Relaxed structures from a DFT study of N2O adsorbed on bare Si0.5Ge0.5(100), with buckled dimers (p(2×2))

They can include metastable forms and reference structures, such as a clean host or a free molecule. Learned potentials proposed many of the starting structures, and made any amorphous part.

A slab (Ge28H16N2OSi28), relaxed in r2SCAN+rVV10 with the first 32 atoms held:
75
Lattice="11.0667 0 0 0 11.0667 0 0 0 27" pbc="T T F"
H 3.598 0.842 5.015
H 9.121 0.841 5.006
H 4.704 1.916 5.021
H 10.257 1.954 5.036
H 0.807 3.582 5.037
H 6.372 3.599 5.017
H 1.93 4.685 5.029
H 7.483 4.721 5.046
H 9.133 6.326 5.044
H 3.584 6.371 5
H 4.724 7.489 5.036
H 10.237 7.505 5.044
H 0.831 9.102 5.049
H 6.342 9.119 5.042
H 1.928 10.234 5.017
H 7.467 10.225 5.018
Ge 2.767 0 5.959
Ge 8.3 0 5.959
Si 0 2.767 5.959
Ge 5.533 2.767 5.959
Ge 2.767 5.533 5.959
Si 8.3 5.533 5.959
Si 0 8.3 5.959
Si 5.533 8.3 5.959
Si 1.383 1.383 7.343
Ge 6.917 1.383 7.343
Si 4.15 4.15 7.343
Ge 9.683 4.15 7.343
Si 1.383 6.917 7.343
Si 6.917 6.917 7.343
Ge 4.15 9.683 7.343
Ge 9.683 9.683 7.343
Si 2.708 2.833 8.674
Si 0.043 5.519 8.696
Ge 5.542 5.516 8.727
Ge 2.756 8.268 8.749
Si 8.252 8.317 8.682
Si 5.539 11.063 8.706
Ge 0.008 0.031 8.766
Ge 8.358 2.707 8.794
Ge 4.097 1.405 9.968
Ge 9.651 6.9 9.97
Si 6.95 4.124 10.054
Si 1.349 4.151 10.147
Si 1.392 9.681 10.076
Ge 6.89 9.686 10.144
Ge 4.171 6.91 10.223
Si 9.737 1.361 10.261
Si 8.283 5.525 11.338
Ge 5.52 2.777 11.41
Ge 10.987 8.336 11.403
Si 2.783 11.057 11.352
Si 0.053 2.763 11.596
Ge 2.707 5.531 11.638
Si 5.554 8.312 11.608
Ge 8.315 11.03 11.648
Si 1.637 1.446 12.841
Si 7.012 6.868 12.81
Si 4.121 9.772 12.828
Ge 9.629 4.216 12.872
Ge 7.013 1.545 13.022
Ge 4.084 4.04 13.038
Ge 1.411 7.141 13.03
Si 9.515 9.401 12.964
Si 4.902 0.75 13.646
Si 6.205 4.848 13.61
Si 10.348 6.334 13.671
Si 1.068 10.509 13.832
O 10.541 10.249 13.993
Ge 7.911 3.341 14.531
Ge 8.557 7.772 14.478
Ge 2.612 8.81 14.539
Ge 3.206 2.272 14.569
N 8.034 11.044 16.298
N 9.017 0.14 16.746

A slab (Ge28H16N2OSi28), relaxed in r2SCAN+rVV10 with the first 32 atoms held:
75
Lattice="11.0667 0 0 0 11.0667 0 0 0 27" pbc="T T F"
H 3.598 0.842 5.015
H 9.121 0.841 5.006
H 4.704 1.916 5.021
H 10.257 1.954 5.036
H 0.807 3.582 5.037
H 6.372 3.599 5.017
H 1.93 4.685 5.029
H 7.483 4.721 5.046
H 9.133 6.326 5.044
H 3.584 6.371 5
H 4.724 7.489 5.036
H 10.237 7.505 5.044
H 0.831 9.102 5.049
H 6.342 9.119 5.042
H 1.928 10.234 5.017
H 7.467 10.225 5.018
Ge 2.767 0 5.959
Ge 8.3 0 5.959
Si 0 2.767 5.959
Ge 5.533 2.767 5.959
Ge 2.767 5.533 5.959
Si 8.3 5.533 5.959
Si 0 8.3 5.959
Si 5.533 8.3 5.959
Si 1.383 1.383 7.343
Ge 6.917 1.383 7.343
Si 4.15 4.15 7.343
Ge 9.683 4.15 7.343
Si 1.383 6.917 7.343
Si 6.917 6.917 7.343
Ge 4.15 9.683 7.343
Ge 9.683 9.683 7.343
Si 2.709 2.826 8.67
Si 0.043 5.524 8.704
Ge 5.544 5.523 8.719
Ge 2.77 8.255 8.742
Si 8.243 8.322 8.688
Si 5.541 11.061 8.717
Ge 0.003 0.033 8.763
Ge 8.348 2.718 8.79
Ge 4.113 1.423 9.978
Ge 9.655 6.925 9.979
Si 1.426 9.695 10.044
Si 1.347 4.135 10.139
Si 6.964 4.161 10.051
Si 9.727 1.373 10.245
Ge 4.175 6.89 10.23
Ge 6.887 9.678 10.176
Si 2.781 0 11.343
Ge 5.571 2.787 11.385
Si 8.293 5.552 11.362
Ge 0.008 8.328 11.387
Si 0.043 2.75 11.585
Ge 2.733 5.463 11.627
Si 5.535 8.295 11.64
Ge 8.339 11.04 11.657
Si 1.499 1.314 12.845
Si 4.007 9.702 12.817
Ge 9.584 4.154 12.888
Si 7.016 6.874 12.861
Ge 6.924 1.513 12.972
Ge 4.074 3.947 13.037
Ge 1.415 7.035 13.004
Si 9.646 9.499 12.985
Si 6.186 4.82 13.633
Si 0.654 10.339 13.599
Si 10.358 6.254 13.682
Si 4.893 0.561 13.837
Ge 7.858 3.265 14.529
Ge 8.655 7.813 14.481
Ge 2.379 8.832 14.464
Ge 3.113 2.174 14.556
N 5.423 10.858 15.52
N 5.52 10.137 16.387
O 5.652 9.419 17.299

A slab (Ge28H16N2OSi28), relaxed in r2SCAN+rVV10 with the first 32 atoms held:
75
Lattice="11.0667 0 0 0 11.0667 0 0 0 27" pbc="T T F"
H 3.598 0.842 5.015
H 9.121 0.841 5.006
H 4.704 1.916 5.021
H 10.257 1.954 5.036
H 0.807 3.582 5.037
H 6.372 3.599 5.017
H 1.93 4.685 5.029
H 7.483 4.721 5.046
H 9.133 6.326 5.044
H 3.584 6.371 5
H 4.724 7.489 5.036
H 10.237 7.505 5.044
H 0.831 9.102 5.049
H 6.342 9.119 5.042
H 1.928 10.234 5.017
H 7.467 10.225 5.018
Ge 2.767 0 5.959
Ge 8.3 0 5.959
Si 0 2.767 5.959
Ge 5.533 2.767 5.959
Ge 2.767 5.533 5.959
Si 8.3 5.533 5.959
Si 0 8.3 5.959
Si 5.533 8.3 5.959
Si 1.383 1.383 7.343
Ge 6.917 1.383 7.343
Si 4.15 4.15 7.343
Ge 9.683 4.15 7.343
Si 1.383 6.917 7.343
Si 6.917 6.917 7.343
Ge 4.15 9.683 7.343
Ge 9.683 9.683 7.343
Si 2.709 2.829 8.671
Si 0.042 5.524 8.702
Ge 5.544 5.519 8.722
Ge 2.771 8.253 8.741
Si 8.242 8.326 8.686
Si 5.538 11.063 8.718
Ge 0.01 0.029 8.765
Ge 8.35 2.714 8.787
Ge 4.094 1.408 9.981
Ge 9.644 6.918 9.972
Si 1.349 4.143 10.138
Si 6.957 4.143 10.051
Si 1.422 9.679 10.051
Si 9.734 1.376 10.24
Ge 4.183 6.898 10.229
Ge 6.889 9.685 10.174
Ge 5.542 2.78 11.396
Si 8.28 5.543 11.351
Ge 11.056 8.319 11.389
Si 2.77 11.055 11.362
Si 0.043 2.76 11.579
Ge 2.728 5.487 11.624
Si 5.539 8.307 11.639
Ge 8.347 11.047 11.653
Si 1.483 1.323 12.846
Si 7.016 6.879 12.849
Ge 9.61 4.194 12.868
Si 4.055 9.731 12.852
Ge 6.976 1.528 13.007
Ge 4.061 3.978 13.042
Ge 1.45 7.076 13.015
Si 9.641 9.504 12.989
Si 6.181 4.838 13.632
Si 0.643 10.352 13.616
Si 4.862 0.687 13.661
Si 10.391 6.293 13.658
Ge 3.116 2.182 14.537
Ge 7.889 3.319 14.532
Ge 8.659 7.804 14.478
Ge 2.398 8.872 14.499
O 6.039 10.622 16.137
N 7.204 10.834 16.155
N 8.31 11.035 16.158

A slab (Ge28H16N2OSi28), relaxed in r2SCAN+rVV10 with the first 32 atoms held:
75
Lattice="11.0667 0 0 0 11.0667 0 0 0 27" pbc="T T F"
H 3.598 0.842 5.015
H 9.121 0.841 5.006
H 4.704 1.916 5.021
H 10.257 1.954 5.036
H 0.807 3.582 5.037
H 6.372 3.599 5.017
H 1.93 4.685 5.029
H 7.483 4.721 5.046
H 9.133 6.326 5.044
H 3.584 6.371 5
H 4.724 7.489 5.036
H 10.237 7.505 5.044
H 0.831 9.102 5.049
H 6.342 9.119 5.042
H 1.928 10.234 5.017
H 7.467 10.225 5.018
Ge 2.767 0 5.959
Ge 8.3 0 5.959
Si 0 2.767 5.959
Ge 5.533 2.767 5.959
Ge 2.767 5.533 5.959
Si 8.3 5.533 5.959
Si 0 8.3 5.959
Si 5.533 8.3 5.959
Si 1.383 1.383 7.343
Ge 6.917 1.383 7.343
Si 4.15 4.15 7.343
Ge 9.683 4.15 7.343
Si 1.383 6.917 7.343
Si 6.917 6.917 7.343
Ge 4.15 9.683 7.343
Ge 9.683 9.683 7.343
Si 2.712 2.824 8.673
Si 0.043 5.524 8.701
Ge 5.541 5.52 8.722
Ge 2.771 8.256 8.743
Si 8.241 8.323 8.684
Si 5.54 11.061 8.72
Ge 0.008 0.036 8.76
Ge 8.348 2.716 8.789
Ge 4.108 1.415 9.988
Ge 9.659 6.933 9.97
Si 1.427 9.699 10.043
Si 1.35 4.137 10.136
Si 6.963 4.155 10.052
Si 9.725 1.369 10.241
Ge 4.179 6.896 10.234
Ge 6.884 9.676 10.177
Si 8.292 5.557 11.341
Ge 5.56 2.783 11.404
Ge 0.017 8.334 11.372
Si 2.781 11.061 11.365
Si 0.039 2.752 11.574
Ge 2.723 5.48 11.625
Si 5.543 8.292 11.65
Ge 8.348 11.025 11.656
Si 1.483 1.321 12.844
Ge 9.558 4.16 12.83
Si 7.037 6.87 12.864
Si 4.03 9.694 12.867
Ge 6.955 1.483 13.021
Ge 4.07 3.979 13.041
Ge 1.385 7.066 12.955
Si 9.65 9.476 12.984
Si 6.197 4.822 13.636
Si 0.646 10.339 13.598
Si 4.827 0.659 13.662
Si 10.42 6.163 13.852
Ge 3.112 2.184 14.521
Ge 7.885 3.277 14.515
Ge 8.662 7.805 14.518
Ge 2.355 8.822 14.481
N 10.945 5.42 15.551
N 11.064 4.695 16.413
O 0.15 3.971 17.316

A slab (Ge28H16N2OSi28), relaxed in r2SCAN+rVV10 with the first 32 atoms held:
75
Lattice="11.0667 0 0 0 11.0667 0 0 0 27" pbc="T T F"
H 3.598 0.842 5.015
H 9.121 0.841 5.006
H 4.704 1.916 5.021
H 10.257 1.954 5.036
H 0.807 3.582 5.037
H 6.372 3.599 5.017
H 1.93 4.685 5.029
H 7.483 4.721 5.046
H 9.133 6.326 5.044
H 3.584 6.371 5
H 4.724 7.489 5.036
H 10.237 7.505 5.044
H 0.831 9.102 5.049
H 6.342 9.119 5.042
H 1.928 10.234 5.017
H 7.467 10.225 5.018
Ge 2.767 0 5.959
Ge 8.3 0 5.959
Si 0 2.767 5.959
Ge 5.533 2.767 5.959
Ge 2.767 5.533 5.959
Si 8.3 5.533 5.959
Si 0 8.3 5.959
Si 5.533 8.3 5.959
Si 1.383 1.383 7.343
Ge 6.917 1.383 7.343
Si 4.15 4.15 7.343
Ge 9.683 4.15 7.343
Si 1.383 6.917 7.343
Si 6.917 6.917 7.343
Ge 4.15 9.683 7.343
Ge 9.683 9.683 7.343
Si 5.507 0.044 8.743
Ge 11.055 0.053 8.733
Si 2.704 2.82 8.663
Si 0.05 5.529 8.719
Ge 5.552 5.501 8.73
Ge 2.761 8.244 8.742
Si 8.287 8.305 8.718
Ge 8.375 2.69 8.762
Si 7.064 4.165 10.009
Si 1.46 9.782 9.978
Ge 4.186 1.597 10.068
Si 1.29 4.069 10.108
Ge 9.757 6.956 10.094
Ge 6.828 9.627 10.114
Si 9.679 1.315 10.245
Ge 4.094 6.801 10.233
Si 2.802 0.094 11.296
Si 8.326 5.564 11.385
Ge 5.7 2.968 11.528
Ge 0.202 8.513 11.532
Si 11.028 2.712 11.576
Ge 2.69 5.277 11.615
Si 5.499 8.204 11.561
Ge 8.218 10.976 11.608
Si 3.988 9.621 12.713
Si 1.385 1.232 12.8
Si 6.821 6.671 12.803
Ge 9.43 3.99 12.922
Si 9.403 9.384 12.931
Ge 6.823 1.348 12.994
Si 5.843 4.57 13.432
Ge 1.932 8.64 13.498
Si 4.655 0.593 13.594
Ge 1.503 6.273 13.551
Si 0.301 10.364 13.584
Ge 3.51 4.146 13.723
Si 10.175 6.082 13.658
Ge 8.478 7.645 14.38
Ge 7.631 3.179 14.535
Ge 2.917 1.9 14.64
O 2.432 5.258 14.713
N 10.891 4.656 16.402
N 0.08 3.697 16.859

A slab (Ge28H16N2OSi28), relaxed in r2SCAN+rVV10 with the first 32 atoms held:
75
Lattice="11.0667 0 0 0 11.0667 0 0 0 27" pbc="T T F"
H 3.598 0.842 5.015
H 9.121 0.841 5.006
H 4.704 1.916 5.021
H 10.257 1.954 5.036
H 0.807 3.582 5.037
H 6.372 3.599 5.017
H 1.93 4.685 5.029
H 7.483 4.721 5.046
H 9.133 6.326 5.044
H 3.584 6.371 5
H 4.724 7.489 5.036
H 10.237 7.505 5.044
H 0.831 9.102 5.049
H 6.342 9.119 5.042
H 1.928 10.234 5.017
H 7.467 10.225 5.018
Ge 2.767 0 5.959
Ge 8.3 0 5.959
Si 0 2.767 5.959
Ge 5.533 2.767 5.959
Ge 2.767 5.533 5.959
Si 8.3 5.533 5.959
Si 0 8.3 5.959
Si 5.533 8.3 5.959
Si 1.383 1.383 7.343
Ge 6.917 1.383 7.343
Si 4.15 4.15 7.343
Ge 9.683 4.15 7.343
Si 1.383 6.917 7.343
Si 6.917 6.917 7.343
Ge 4.15 9.683 7.343
Ge 9.683 9.683 7.343
Si 2.712 2.823 8.673
Si 0.044 5.524 8.702
Ge 5.543 5.519 8.722
Ge 2.771 8.256 8.742
Si 8.241 8.323 8.684
Si 5.54 11.061 8.719
Ge 0.005 0.039 8.76
Ge 8.348 2.717 8.789
Ge 4.107 1.412 9.987
Ge 9.653 6.927 9.969
Si 1.426 9.701 10.04
Si 1.35 4.136 10.136
Si 6.962 4.154 10.055
Si 9.726 1.373 10.244
Ge 4.183 6.898 10.231
Ge 6.886 9.678 10.177
Si 8.295 5.548 11.349
Ge 5.556 2.78 11.404
Ge 0.006 8.339 11.362
Si 2.78 11.059 11.364
Si 0.039 2.756 11.58
Ge 2.729 5.48 11.619
Si 5.545 8.294 11.65
Ge 8.348 11.03 11.657
Si 1.487 1.324 12.843
Ge 9.571 4.172 12.851
Si 7.039 6.871 12.864
Ge 1.398 7.082 12.931
Si 4.036 9.699 12.865
Ge 6.96 1.492 13.025
Ge 4.074 3.982 13.04
Si 9.652 9.481 12.984
Si 6.201 4.825 13.638
Si 0.651 10.343 13.597
Si 4.834 0.667 13.663
Si 10.436 6.181 13.849
Ge 3.115 2.188 14.521
Ge 7.889 3.284 14.526
Ge 8.665 7.81 14.517
Ge 2.361 8.825 14.474
N 11.058 5.538 15.544
N 0.575 5.238 16.466
O 1.164 4.918 17.424

A slab (Ge28H16N2OSi28), relaxed in r2SCAN+rVV10 with the first 32 atoms held:
75
Lattice="11.0667 0 0 0 11.0667 0 0 0 27" pbc="T T F"
H 3.598 0.842 5.015
H 9.121 0.841 5.006
H 4.704 1.916 5.021
H 10.257 1.954 5.036
H 0.807 3.582 5.037
H 6.372 3.599 5.017
H 1.93 4.685 5.029
H 7.483 4.721 5.046
H 9.133 6.326 5.044
H 3.584 6.371 5
H 4.724 7.489 5.036
H 10.237 7.505 5.044
H 0.831 9.102 5.049
H 6.342 9.119 5.042
H 1.928 10.234 5.017
H 7.467 10.225 5.018
Ge 2.767 0 5.959
Ge 8.3 0 5.959
Si 0 2.767 5.959
Ge 5.533 2.767 5.959
Ge 2.767 5.533 5.959
Si 8.3 5.533 5.959
Si 0 8.3 5.959
Si 5.533 8.3 5.959
Si 1.383 1.383 7.343
Ge 6.917 1.383 7.343
Si 4.15 4.15 7.343
Ge 9.683 4.15 7.343
Si 1.383 6.917 7.343
Si 6.917 6.917 7.343
Ge 4.15 9.683 7.343
Ge 9.683 9.683 7.343
Si 2.71 2.829 8.671
Si 0.042 5.525 8.702
Ge 5.546 5.516 8.724
Ge 2.773 8.252 8.741
Si 8.242 8.326 8.686
Si 5.539 11.063 8.718
Ge 0.007 0.03 8.763
Ge 8.349 2.715 8.788
Ge 4.098 1.413 9.981
Ge 9.644 6.918 9.972
Si 1.42 9.68 10.044
Si 1.351 4.144 10.137
Si 6.957 4.139 10.058
Si 9.732 1.377 10.24
Ge 4.184 6.897 10.229
Ge 6.888 9.685 10.175
Si 2.766 11.059 11.349
Ge 5.546 2.773 11.41
Si 8.281 5.545 11.353
Ge 11.06 8.319 11.386
Si 0.041 2.763 11.577
Ge 2.732 5.484 11.626
Si 5.54 8.304 11.641
Ge 8.344 11.049 11.653
Si 1.487 1.329 12.838
Si 4.049 9.736 12.835
Ge 9.608 4.192 12.871
Si 7.02 6.877 12.855
Ge 6.981 1.517 13.03
Ge 4.067 3.98 13.049
Ge 1.448 7.071 13.012
Si 9.642 9.506 12.983
Si 0.643 10.36 13.6
Si 4.862 0.685 13.662
Si 6.186 4.838 13.651
Si 10.39 6.29 13.659
Ge 3.114 2.18 14.538
Ge 7.897 3.311 14.544
Ge 8.668 7.811 14.479
Ge 2.387 8.879 14.479
O 5.437 7.585 16.149
N 5.588 8.752 16.125
N 5.732 9.87 16.094

A slab (Ge28H16N2OSi28), relaxed in r2SCAN+rVV10 with the first 32 atoms held:
75
Lattice="11.0667 0 0 0 11.0667 0 0 0 27" pbc="T T F"
H 3.598 0.842 5.015
H 9.121 0.841 5.006
H 4.704 1.916 5.021
H 10.257 1.954 5.036
H 0.807 3.582 5.037
H 6.372 3.599 5.017
H 1.93 4.685 5.029
H 7.483 4.721 5.046
H 9.133 6.326 5.044
H 3.584 6.371 5
H 4.724 7.489 5.036
H 10.237 7.505 5.044
H 0.831 9.102 5.049
H 6.342 9.119 5.042
H 1.928 10.234 5.017
H 7.467 10.225 5.018
Ge 2.767 0 5.959
Ge 8.3 0 5.959
Si 0 2.767 5.959
Ge 5.533 2.767 5.959
Ge 2.767 5.533 5.959
Si 8.3 5.533 5.959
Si 0 8.3 5.959
Si 5.533 8.3 5.959
Si 1.383 1.383 7.343
Ge 6.917 1.383 7.343
Si 4.15 4.15 7.343
Ge 9.683 4.15 7.343
Si 1.383 6.917 7.343
Si 6.917 6.917 7.343
Ge 4.15 9.683 7.343
Ge 9.683 9.683 7.343
Si 2.705 2.828 8.674
Si 0.046 5.524 8.703
Ge 5.544 5.519 8.724
Ge 2.783 8.242 8.75
Si 8.249 8.315 8.679
Si 5.537 11.066 8.699
Ge 0.006 0.036 8.766
Ge 8.334 2.733 8.798
Ge 4.1 1.402 9.966
Ge 9.655 6.918 9.979
Si 1.435 9.688 10.037
Si 6.945 4.165 10.085
Ge 6.897 9.698 10.132
Si 9.723 1.391 10.236
Si 1.349 4.145 10.15
Ge 4.205 6.89 10.257
Ge 5.531 2.757 11.39
Si 8.271 5.588 11.38
Ge 0.011 8.329 11.37
Si 2.771 11.064 11.356
Si 0.012 2.777 11.592
Si 5.57 8.354 11.618
Ge 8.342 11.036 11.62
Ge 2.739 5.465 11.654
Si 1.459 1.317 12.826
Si 4.011 9.674 12.84
Ge 9.537 4.183 12.914
Si 7.139 7.051 12.851
Ge 6.9 1.431 12.976
Ge 3.961 3.804 13.034
Ge 1.389 7.032 12.998
Si 9.678 9.538 12.95
Si 0.663 10.356 13.57
Si 4.778 0.615 13.666
Si 10.322 6.297 13.685
O 6.182 6.04 13.794
Si 6.056 4.431 13.899
Ge 8.71 7.932 14.477
Ge 2.355 8.823 14.476
Ge 3.023 2.086 14.573
Ge 7.936 3.073 14.579
N 5.611 10.31 16.187
N 5.641 9.389 16.776

A slab (Ge28H16N2OSi28), relaxed in r2SCAN+rVV10 with the first 32 atoms held:
75
Lattice="11.0667 0 0 0 11.0667 0 0 0 27" pbc="T T F"
H 3.598 0.842 5.015
H 9.121 0.841 5.006
H 4.704 1.916 5.021
H 10.257 1.954 5.036
H 0.807 3.582 5.037
H 6.372 3.599 5.017
H 1.93 4.685 5.029
H 7.483 4.721 5.046
H 9.133 6.326 5.044
H 3.584 6.371 5
H 4.724 7.489 5.036
H 10.237 7.505 5.044
H 0.831 9.102 5.049
H 6.342 9.119 5.042
H 1.928 10.234 5.017
H 7.467 10.225 5.018
Ge 2.767 0 5.959
Ge 8.3 0 5.959
Si 0 2.767 5.959
Ge 5.533 2.767 5.959
Ge 2.767 5.533 5.959
Si 8.3 5.533 5.959
Si 0 8.3 5.959
Si 5.533 8.3 5.959
Si 1.383 1.383 7.343
Ge 6.917 1.383 7.343
Si 4.15 4.15 7.343
Ge 9.683 4.15 7.343
Si 1.383 6.917 7.343
Si 6.917 6.917 7.343
Ge 4.15 9.683 7.343
Ge 9.683 9.683 7.343
Si 2.705 2.828 8.674
Si 0.046 5.524 8.703
Ge 5.544 5.519 8.724
Ge 2.783 8.242 8.75
Si 8.249 8.315 8.68
Si 5.538 11.065 8.699
Ge 0.006 0.036 8.765
Ge 8.334 2.733 8.798
Ge 4.099 1.401 9.965
Ge 9.656 6.918 9.979
Si 1.434 9.688 10.037
Si 6.944 4.165 10.084
Ge 6.897 9.698 10.132
Si 9.723 1.391 10.236
Si 1.349 4.146 10.151
Ge 4.205 6.891 10.257
Ge 5.529 2.756 11.389
Si 8.271 5.587 11.379
Ge 0.011 8.328 11.372
Si 2.771 11.062 11.354
Si 0.013 2.777 11.592
Si 5.571 8.354 11.617
Ge 8.343 11.036 11.62
Ge 2.739 5.467 11.655
Si 1.46 1.315 12.825
Si 7.139 7.051 12.849
Si 4.013 9.677 12.838
Ge 9.54 4.185 12.913
Ge 6.901 1.434 12.975
Ge 3.96 3.804 13.034
Ge 1.393 7.035 13.002
Si 9.679 9.539 12.953
Si 0.665 10.356 13.573
Si 4.779 0.616 13.667
Si 10.324 6.3 13.686
O 6.182 6.04 13.792
Si 6.056 4.431 13.897
Ge 8.709 7.932 14.477
Ge 2.362 8.828 14.481
Ge 3.023 2.086 14.573
Ge 7.937 3.075 14.576
N 5.807 10.638 16.207
N 6.576 10.439 16.958
